Relaxed surfaces of Mn5GeB2 (I4/mcm)

Miller indices refer to the conventional cell with roughly a = 5.6 Å, c = 10.5 Å. A slab's termination, or an adsorbate's site, needn't be the most stable one. Unless it was free, the lattice is the bulk crystal's, which may come from another functional.

A (114) slab (20 B, 10 Ge and 50 Mn atoms, net moment 109.6 μB), relaxed in r2SCAN:
80
Lattice="7.9938 0 0 3.9969 9.643 0 0 0 25.457" pbc="T T F"
Mn 5.989 8.367 7.438
B 6.901 1.738 7.559
B 1.887 0.911 7.816
Mn 5.994 3.521 7.903
Mn 4.06 0.136 8.044
Mn 7.941 0.06 8.081
Ge 3.978 4.899 8.074
Ge 7.99 4.948 8.082
Mn 8.622 2.545 8.243
Mn 3.424 7.225 8.237
Mn 8.556 7.279 8.28
Mn 3.223 2.539 8.408
B 10.032 8.749 8.86
Mn 5.976 6.072 9.058
Mn 5.963 1.251 9.209
B 5.059 8.004 9.418
B 6.887 7.956 9.443
Mn 9.988 5.019 9.589
Mn 2.038 0.248 9.881
B 9.986 7.198 9.917
Mn 4.649 3.902 10.394
Mn 7.352 3.903 10.411
Ge 8.012 1.516 10.48
Mn 3.987 6.323 10.491
Mn 7.989 6.324 10.503
Mn 8.599 8.781 10.502
Ge 3.995 1.541 10.559
Mn 11.357 8.789 10.564
B 5.996 5.457 11.113
Mn 1.995 2.766 11.204
Mn 5.981 7.632 11.359
B 2.942 4.671 11.584
B 9.047 4.676 11.581
Mn 6.013 1.71 11.948
Mn 9.995 6.586 12.021
B 5.992 3.891 12.139
Mn 0.632 0.566 12.667
Mn 3.363 0.556 12.684
Mn 3.997 3.016 12.729
Mn 7.994 3.016 12.729
Ge 3.974 7.839 12.75
Ge 8.017 7.836 12.707
Mn 4.631 5.477 12.773
Mn 7.362 5.466 12.79
B 2.001 2.142 13.318
Mn 9.989 9.09 13.436
Mn 1.98 4.323 13.509
B 5.052 1.361 13.873
B 6.94 1.356 13.876
Mn 6.01 8.043 14.098
B 1.998 0.575 14.345
Mn 5.999 3.267 14.253
Ge 3.998 4.491 14.898
Mn 8.627 6.887 14.893
Mn 8.635 2.13 15.046
Ge 7.975 4.517 14.977
Mn 3.392 6.895 14.956
Mn 4.002 9.352 14.954
Mn 8.003 9.352 14.966
Mn 3.345 2.131 15.063
B 9.999 8.477 15.54
Mn 5.956 5.785 15.576
Mn 6 1.014 15.868
B 5.104 7.72 16.014
B 6.931 7.671 16.039
Mn 2.03 4.782 16.248
Mn 6.014 9.604 16.399
B 9.953 6.926 16.597
Mn 4.771 3.494 17.049
Mn 7.365 3.488 17.215
Mn 11.428 8.397 17.177
Mn 8.566 8.451 17.22
Ge 4.015 1.134 17.383
Ge 7.998 1.085 17.375
Mn 3.933 5.896 17.413
Mn 8.046 5.973 17.376
Mn 2 2.512 17.554
B 6.107 5.122 17.641
B 9.086 4.294 17.898
Mn 6.001 7.309 18.019
